Relaxed structures from a DFT study of HCOOH adsorbed on hydroxylated α-Al2O3(0001), with 15.3 bridging OH per nm²

They can include metastable forms and reference structures, such as a clean host or a free molecule. Learned potentials proposed many of the starting structures, and made any amorphous part.

A slab (Al49CH23O86), relaxed in r2SCAN+rVV10 with the first 35 atoms held:
159
Lattice="12.5758 0 0 -6.2879 10.891 0 0 0 24" pbc="T T F"
Al 0.001 0 5
Al 8.085 1.556 5
Al 3.594 3.112 5
Al -0.897 4.668 5
Al 7.187 6.224 5
Al 2.696 7.78 5
Al -1.796 9.335 5
O 11.002 0.59 5.137
O 1.299 1.069 5.137
O 3.871 1.453 5.137
O 6.511 2.146 5.137
O 9.383 2.625 5.137
O -0.621 3.009 5.137
O 2.019 3.702 5.137
O 4.892 4.181 5.137
O 7.464 4.565 5.137
O -2.472 5.258 5.137
O 0.401 5.737 5.137
O 2.972 6.121 5.137
O 5.612 6.814 5.137
O -4.091 7.293 5.137
O -1.519 7.677 5.137
O 1.121 8.369 5.137
O 3.994 8.848 5.137
O 6.565 9.233 5.137
O -3.37 9.925 5.137
O -0.498 10.404 5.137
O 2.074 10.789 5.137
Al 5.391 1.038 6.002
Al 0.899 2.594 6.002
Al 8.984 4.149 6.002
Al 4.492 5.705 6.002
Al 0.001 7.261 6.002
Al -4.49 8.817 6.002
Al 3.594 10.373 6.002
Al 2.694 0.52 6.28
Al 10.78 2.075 6.28
Al 6.289 3.631 6.282
Al 1.798 5.187 6.281
Al -2.694 6.742 6.281
Al 5.391 8.298 6.282
Al 0.9 9.854 6.28
O 4.275 0.066 7.281
O 6.788 0.559 7.279
O 9.597 0.933 7.278
O -0.217 1.622 7.277
O 2.299 2.115 7.278
O 5.105 2.487 7.282
O 7.868 3.177 7.281
O 10.381 3.671 7.278
O 0.614 4.045 7.277
O 3.379 4.733 7.28
O 5.891 5.226 7.28
O 8.699 5.601 7.279
O -1.114 6.289 7.28
O 1.4 6.783 7.278
O 4.209 7.156 7.279
O 6.971 7.845 7.282
O -3.092 8.34 7.279
O -0.282 8.713 7.277
O 2.479 9.4 7.28
O 4.993 9.893 7.277
O -4.773 10.267 7.28
Al 0 0 8.15
Al -1.794 9.335 8.139
Al 8.086 1.554 8.152
Al 3.592 3.112 8.156
Al -0.898 4.666 8.151
Al 7.188 6.223 8.154
Al 2.699 7.777 8.152
Al 5.387 1.04 8.61
Al 0.895 2.597 8.61
Al 8.98 4.15 8.612
Al 4.491 5.704 8.614
Al 0.002 7.258 8.61
Al -4.494 8.819 8.614
Al 3.591 10.372 8.611
O 8.36 0.12 9.463
O 11.184 0.476 9.464
O 1.105 0.962 9.452
O 3.867 1.667 9.473
O 6.694 2.033 9.469
O 9.196 2.519 9.465
O -0.624 3.234 9.46
O 2.206 3.592 9.461
O 4.706 4.072 9.47
O 7.463 4.79 9.466
O -2.289 5.146 9.468
O 0.214 5.631 9.466
O 2.972 6.343 9.464
O 5.797 6.701 9.47
O 8.301 7.19 9.469
O -1.522 7.898 9.456
O 1.306 8.257 9.466
O 3.808 8.742 9.467
O 6.566 9.455 9.467
O -3.185 9.819 9.479
O -0.683 10.298 9.467
Al 2.669 0.526 10.386
Al 10.781 2.072 10.385
Al 6.291 3.629 10.391
Al 1.799 5.182 10.388
Al -2.695 6.739 10.392
Al 5.392 8.297 10.393
Al 0.909 9.852 10.388
Al 12.554 0.017 10.722
Al 8.065 1.577 10.724
Al 3.571 3.126 10.734
Al -0.921 4.686 10.723
Al 7.164 6.246 10.727
Al 2.676 7.796 10.723
Al -1.801 9.333 10.691
O 6.934 0.444 11.606
H 4.859 0.633 11.6
O 9.604 1.097 11.565
O -0.426 1.544 11.615
O 2.434 1.998 11.571
H 0.326 2.161 11.633
O 5.118 2.645 11.568
O 7.664 3.097 11.628
O -2.047 3.555 11.607
O 0.621 4.211 11.565
O 3.17 4.65 11.631
O 6.04 5.109 11.611
O 8.707 5.776 11.572
O -1.322 6.21 11.625
O 1.547 6.666 11.608
H -0.565 6.82 11.647
O 4.215 7.321 11.57
O 6.764 7.767 11.631
O -2.931 8.241 11.612
O -0.271 8.877 11.559
O 2.274 9.32 11.627
O 5.141 9.779 11.611
O -4.768 10.463 11.593
O -2.168 10.882 11.631
H 8.42 3.708 11.652
H 3.922 5.265 11.655
H 7.511 8.388 11.667
H 3.029 9.933 11.652
H 7.31 0.162 12.444
H -1.659 3.27 12.438
H 6.426 4.826 12.443
H 1.933 6.381 12.44
H -2.552 7.962 12.45
H 5.533 9.511 12.445
H 9.782 1.339 12.473
H 2.544 1.773 12.502
H 5.274 2.886 12.481
H 0.791 4.447 12.477
H 8.877 6.025 12.481
H 4.384 7.579 12.476
H -0.093 9.074 12.479
H -4.676 10.826 12.483
H -2.296 10.545 13.009
O -2.285 10.263 14.036
O 2.222 0.735 14.187
C -3.24 10.87 14.677
H -3.243 10.633 15.752

A slab (Al49CH23O86), relaxed in r2SCAN+rVV10 with the first 35 atoms held:
159
Lattice="12.5758 0 0 -6.2879 10.891 0 0 0 24" pbc="T T F"
Al 0.001 0 5
Al 8.085 1.556 5
Al 3.594 3.112 5
Al -0.897 4.668 5
Al 7.187 6.224 5
Al 2.696 7.78 5
Al -1.796 9.335 5
O 11.002 0.59 5.137
O 1.299 1.069 5.137
O 3.871 1.453 5.137
O 6.511 2.146 5.137
O 9.383 2.625 5.137
O -0.621 3.009 5.137
O 2.019 3.702 5.137
O 4.892 4.181 5.137
O 7.464 4.565 5.137
O -2.472 5.258 5.137
O 0.401 5.737 5.137
O 2.972 6.121 5.137
O 5.612 6.814 5.137
O -4.091 7.293 5.137
O -1.519 7.677 5.137
O 1.121 8.369 5.137
O 3.994 8.848 5.137
O 6.565 9.233 5.137
O -3.37 9.925 5.137
O -0.498 10.404 5.137
O 2.074 10.789 5.137
Al 5.391 1.038 6.002
Al 0.899 2.594 6.002
Al 8.984 4.149 6.002
Al 4.492 5.705 6.002
Al 0.001 7.261 6.002
Al -4.49 8.817 6.002
Al 3.594 10.373 6.002
Al 2.695 0.52 6.279
Al 10.78 2.075 6.281
Al 6.289 3.631 6.282
Al 1.797 5.187 6.281
Al -2.694 6.742 6.281
Al 5.39 8.298 6.282
Al 0.9 9.854 6.28
O 4.275 0.066 7.28
O 6.788 0.559 7.279
O 9.597 0.932 7.28
O -0.216 1.622 7.279
O 2.298 2.115 7.279
O 5.105 2.488 7.281
O 7.868 3.177 7.282
O 10.382 3.67 7.278
O 0.615 4.044 7.278
O 3.378 4.733 7.28
O 5.891 5.227 7.279
O 8.699 5.601 7.279
O -1.114 6.288 7.278
O 1.4 6.783 7.278
O 4.209 7.156 7.279
O 6.971 7.845 7.282
O -3.093 8.341 7.277
O -0.282 8.712 7.276
O 2.479 9.4 7.281
O 4.992 9.894 7.277
O -4.774 10.269 7.28
Al -1.793 9.334 8.138
Al 6.287 10.89 8.149
Al 8.087 1.554 8.155
Al 3.594 3.113 8.151
Al -0.898 4.667 8.151
Al 7.189 6.222 8.154
Al 2.697 7.778 8.153
Al 5.39 1.037 8.609
Al 0.894 2.599 8.609
Al 8.981 4.149 8.613
Al 4.49 5.707 8.613
Al 0.001 7.259 8.611
Al -4.493 8.817 8.613
Al 3.588 10.372 8.614
O -1.529 7.894 9.448
O 8.357 0.119 9.467
O 11.186 0.477 9.467
O 1.109 0.966 9.461
O 3.869 1.671 9.47
O 6.693 2.032 9.47
O 9.196 2.518 9.466
O -0.623 3.232 9.463
O 2.206 3.591 9.465
O 4.708 4.074 9.467
O 7.464 4.789 9.466
O -2.29 5.145 9.467
O 0.215 5.63 9.463
O 2.972 6.343 9.465
O 5.798 6.701 9.47
O 8.3 7.19 9.47
O 1.306 8.257 9.467
O 3.81 8.743 9.466
O 6.566 9.457 9.465
O -3.185 9.82 9.474
O -0.685 10.297 9.464
Al 2.68 0.526 10.371
Al 10.779 2.073 10.389
Al 6.294 3.629 10.389
Al 1.798 5.185 10.392
Al -2.695 6.738 10.399
Al 5.393 8.297 10.39
Al 0.902 9.847 10.406
Al 12.554 0.019 10.721
Al 8.063 1.572 10.728
Al 3.577 3.137 10.723
Al -0.92 4.688 10.721
Al 7.165 6.244 10.727
Al 2.675 7.8 10.724
Al -1.802 9.323 10.689
O 6.926 0.447 11.608
H 4.884 0.612 11.598
O 9.605 1.097 11.568
O -0.422 1.542 11.624
O 2.442 2.002 11.588
H 0.323 2.166 11.638
O 5.114 2.649 11.57
O 7.663 3.096 11.629
O -2.048 3.555 11.604
O 0.619 4.212 11.572
O 3.17 4.65 11.631
O 6.04 5.108 11.611
O 8.705 5.775 11.577
O -1.321 6.207 11.62
O 1.546 6.668 11.603
O 4.217 7.322 11.569
O 6.765 7.766 11.63
O -2.929 8.237 11.617
O -0.276 8.879 11.552
O 2.279 9.322 11.627
O 5.147 9.779 11.612
H 3.03 9.938 11.65
O -4.759 10.452 11.575
O -2.167 10.887 11.614
H 8.418 3.708 11.654
H 3.919 5.27 11.659
H -0.573 6.827 11.656
H 7.523 8.375 11.655
H -1.67 3.282 12.443
H 6.432 4.828 12.441
H 5.532 9.495 12.443
H 7.271 0.147 12.453
H 9.774 1.338 12.478
H 2.681 1.818 12.498
H 5.279 2.905 12.477
H 0.77 4.492 12.475
H 8.88 6.048 12.477
H 1.91 6.407 12.452
H 4.38 7.576 12.476
H -2.519 8.005 12.458
H -0.233 9.029 12.5
H -4.658 10.703 12.496
H -2.552 10.751 12.955
O -2.935 10.744 13.955
O -1.537 9.003 14.244
C -2.376 9.785 14.65
H -2.755 9.752 15.684

A slab (Al49CH23O86), relaxed in r2SCAN+rVV10 with the first 35 atoms held:
159
Lattice="12.5758 0 0 -6.2879 10.891 0 0 0 24" pbc="T T F"
Al 0.001 0 5
Al 8.085 1.556 5
Al 3.594 3.112 5
Al -0.897 4.668 5
Al 7.187 6.224 5
Al 2.696 7.78 5
Al -1.796 9.335 5
O 11.002 0.59 5.137
O 1.299 1.069 5.137
O 3.871 1.453 5.137
O 6.511 2.146 5.137
O 9.383 2.625 5.137
O -0.621 3.009 5.137
O 2.019 3.702 5.137
O 4.892 4.181 5.137
O 7.464 4.565 5.137
O -2.472 5.258 5.137
O 0.401 5.737 5.137
O 2.972 6.121 5.137
O 5.612 6.814 5.137
O -4.091 7.293 5.137
O -1.519 7.677 5.137
O 1.121 8.369 5.137
O 3.994 8.848 5.137
O 6.565 9.233 5.137
O -3.37 9.925 5.137
O -0.498 10.404 5.137
O 2.074 10.789 5.137
Al 5.391 1.038 6.002
Al 0.899 2.594 6.002
Al 8.984 4.149 6.002
Al 4.492 5.705 6.002
Al 0.001 7.261 6.002
Al -4.49 8.817 6.002
Al 3.594 10.373 6.002
Al 2.697 0.519 6.28
Al 10.779 2.076 6.279
Al 6.288 3.631 6.282
Al 1.798 5.187 6.282
Al -2.694 6.743 6.281
Al 5.391 8.297 6.281
Al 0.898 9.854 6.282
O 4.276 0.066 7.281
O 6.789 0.559 7.277
O 9.598 0.933 7.281
O -0.218 1.622 7.279
O 2.297 2.115 7.277
O 5.106 2.488 7.28
O 7.869 3.177 7.28
O 10.383 3.67 7.279
O 0.614 4.044 7.28
O 3.377 4.733 7.281
O 5.891 5.226 7.278
O 8.699 5.6 7.279
O -1.114 6.289 7.28
O 1.4 6.782 7.279
O 4.208 7.157 7.279
O 6.971 7.844 7.279
O -3.091 8.338 7.278
O -0.283 8.712 7.279
O 2.48 9.401 7.282
O 4.992 9.896 7.278
O -4.774 10.267 7.275
Al 0.005 0 8.138
Al 8.082 1.554 8.15
Al 3.595 3.11 8.156
Al -0.897 4.668 8.15
Al 7.187 6.222 8.152
Al 2.697 7.778 8.152
Al -1.794 9.334 8.153
Al 5.383 1.038 8.616
Al 0.9 2.594 8.608
Al 8.979 4.154 8.61
Al 4.489 5.703 8.613
Al -0.002 7.263 8.613
Al -4.489 8.814 8.61
Al 3.591 10.374 8.613
O 8.364 0.122 9.468
O 11.186 0.481 9.477
O 1.11 0.959 9.457
O 3.864 1.675 9.467
O 6.696 2.032 9.468
O 9.196 2.522 9.464
O -0.622 3.227 9.469
O 2.202 3.591 9.466
O 4.705 4.074 9.468
O 7.462 4.788 9.465
O -2.286 5.146 9.466
O 0.216 5.63 9.466
O 2.973 6.345 9.465
O 5.795 6.7 9.468
O 8.299 7.185 9.465
O -1.52 7.899 9.464
O 1.306 8.258 9.47
O 3.809 8.746 9.468
O 6.559 9.449 9.452
O -3.187 9.812 9.466
O -0.681 10.299 9.465
Al 2.696 0.51 10.409
Al 10.768 2.082 10.373
Al 6.287 3.628 10.391
Al 1.803 5.184 10.388
Al -2.692 6.742 10.392
Al 5.388 8.292 10.388
Al 0.9 9.853 10.392
Al 8.064 1.575 10.722
Al 3.57 3.123 10.731
Al -0.914 4.694 10.722
Al 7.165 6.244 10.723
Al 2.672 7.8 10.725
Al -1.817 9.358 10.724
Al 6.288 10.879 10.69
O 6.946 0.445 11.613
O 9.618 1.117 11.583
O -0.365 1.556 11.606
O 2.419 2.006 11.59
H 0.405 2.163 11.568
O 5.114 2.652 11.565
O 7.664 3.097 11.626
O -2.045 3.558 11.594
H 8.409 3.723 11.64
O 0.622 4.208 11.57
O 3.171 4.65 11.629
O 6.037 5.113 11.607
O 8.704 5.767 11.572
O -1.321 6.207 11.631
O 1.55 6.664 11.61
O 4.215 7.331 11.571
O 6.763 7.769 11.623
O -2.948 8.224 11.599
O -0.276 8.879 11.569
O 2.274 9.32 11.63
O 5.154 9.793 11.619
O -4.772 10.443 11.572
O -2.217 10.877 11.621
H 4.813 0.612 11.655
H 3.928 5.258 11.653
H -0.575 6.829 11.66
H 7.514 8.389 11.654
H 3.029 9.931 11.661
H 7.328 0.161 12.446
H 6.414 4.832 12.444
H 1.942 6.383 12.44
H 5.571 9.492 12.431
H 9.706 1.395 12.496
H 2.648 1.74 12.484
H 5.279 2.869 12.482
H -1.764 3.363 12.49
H 0.789 4.467 12.476
H 8.864 6.038 12.476
H 4.38 7.59 12.477
H -2.595 7.975 12.455
H -0.118 9.137 12.477
H -4.687 10.732 12.491
H -0.61 1.417 12.989
O 11.75 1.419 14.032
O 1.273 0.623 14.244
C 0.217 1.011 14.709
H 0.043 1.051 15.796

A slab (Al49CH23O86), relaxed in r2SCAN+rVV10 with the first 35 atoms held:
159
Lattice="12.5758 0 0 -6.2879 10.891 0 0 0 24" pbc="T T F"
Al 0.001 0 5
Al 8.085 1.556 5
Al 3.594 3.112 5
Al -0.897 4.668 5
Al 7.187 6.224 5
Al 2.696 7.78 5
Al -1.796 9.335 5
O 11.002 0.59 5.137
O 1.299 1.069 5.137
O 3.871 1.453 5.137
O 6.511 2.146 5.137
O 9.383 2.625 5.137
O -0.621 3.009 5.137
O 2.019 3.702 5.137
O 4.892 4.181 5.137
O 7.464 4.565 5.137
O -2.472 5.258 5.137
O 0.401 5.737 5.137
O 2.972 6.121 5.137
O 5.612 6.814 5.137
O -4.091 7.293 5.137
O -1.519 7.677 5.137
O 1.121 8.369 5.137
O 3.994 8.848 5.137
O 6.565 9.233 5.137
O -3.37 9.925 5.137
O -0.498 10.404 5.137
O 2.074 10.789 5.137
Al 5.391 1.038 6.002
Al 0.899 2.594 6.002
Al 8.984 4.149 6.002
Al 4.492 5.705 6.002
Al 0.001 7.261 6.002
Al -4.49 8.817 6.002
Al 3.594 10.373 6.002
Al 2.695 0.52 6.28
Al 10.78 2.075 6.281
Al 6.289 3.632 6.282
Al 1.798 5.187 6.281
Al -2.694 6.742 6.281
Al 5.391 8.298 6.282
Al 0.9 9.854 6.28
O 4.275 0.066 7.282
O 6.788 0.559 7.279
O 9.597 0.933 7.278
O -0.216 1.622 7.278
O 2.299 2.115 7.278
O 5.105 2.488 7.281
O 7.868 3.177 7.281
O 10.381 3.671 7.278
O 0.614 4.045 7.278
O 3.378 4.734 7.28
O 5.891 5.226 7.279
O 8.699 5.601 7.279
O -1.114 6.289 7.28
O 1.399 6.782 7.278
O 4.209 7.156 7.279
O 6.971 7.845 7.281
O -3.092 8.34 7.28
O -0.283 8.713 7.279
O 2.479 9.4 7.28
O 4.993 9.894 7.277
O -4.773 10.268 7.28
Al 0 -0.001 8.15
Al -1.794 9.334 8.144
Al 8.087 1.554 8.152
Al 3.592 3.113 8.153
Al -0.898 4.666 8.152
Al 7.188 6.222 8.153
Al 2.698 7.777 8.152
Al 5.387 1.04 8.61
Al 0.895 2.597 8.61
Al 8.98 4.15 8.613
Al 4.491 5.705 8.614
Al 0.001 7.259 8.61
Al -4.494 8.818 8.615
Al 3.592 10.372 8.611
O 8.361 0.121 9.462
O 11.185 0.477 9.464
O 1.108 0.962 9.457
O 3.867 1.671 9.472
O 6.693 2.032 9.47
O 9.196 2.519 9.465
O -0.624 3.233 9.462
O 2.205 3.593 9.46
O 4.707 4.073 9.468
O 7.462 4.789 9.465
O -2.289 5.146 9.467
O 0.214 5.631 9.466
O 2.971 6.343 9.464
O 5.798 6.701 9.468
O 8.301 7.189 9.468
O -1.522 7.898 9.459
O 1.307 8.256 9.464
O 3.809 8.742 9.466
O 6.564 9.456 9.465
O -3.185 9.818 9.481
O -0.684 10.298 9.469
Al 2.678 0.526 10.382
Al 10.78 2.072 10.388
Al 6.292 3.63 10.392
Al 1.798 5.183 10.389
Al -2.696 6.738 10.39
Al 5.392 8.297 10.393
Al 0.91 9.852 10.383
Al 12.553 0.018 10.721
Al 8.065 1.577 10.724
Al 3.574 3.133 10.726
Al -0.921 4.686 10.723
Al 7.164 6.244 10.726
Al 2.676 7.796 10.724
Al -1.802 9.334 10.705
O 6.937 0.442 11.609
H 4.873 0.623 11.591
O 9.604 1.097 11.566
O -0.424 1.542 11.618
O 2.432 2.005 11.575
H 0.324 2.163 11.633
O 5.113 2.648 11.573
O 7.662 3.097 11.627
O -2.05 3.556 11.605
O 0.619 4.213 11.568
O 3.169 4.651 11.628
O 6.037 5.11 11.608
O 8.706 5.775 11.57
O -1.322 6.21 11.624
O 1.547 6.667 11.609
H -0.564 6.818 11.644
O 4.216 7.321 11.568
O 6.762 7.765 11.628
O -2.933 8.237 11.617
O -0.265 8.872 11.556
O 2.274 9.32 11.625
O 5.14 9.78 11.608
O -4.766 10.453 11.581
O -2.164 10.886 11.622
H 8.416 3.709 11.654
H 3.92 5.268 11.655
H 7.512 8.382 11.664
H 3.029 9.932 11.652
H 7.332 0.156 12.437
H -1.674 3.28 12.445
H 6.412 4.838 12.449
H 1.929 6.386 12.444
H -2.553 7.937 12.446
H 9.778 1.337 12.476
H 2.595 1.828 12.505
H 5.269 2.909 12.481
H 0.782 4.461 12.478
H 8.871 6.011 12.482
H 4.389 7.559 12.478
H -0.062 9.063 12.471
H 5.511 9.51 12.451
H -4.683 10.711 12.503
H 3.61 0.08 13.011
O 3.132 0.282 13.905
H 5.059 0.2 14.561
C 4.016 0.386 14.895
O 3.733 0.654 16.027
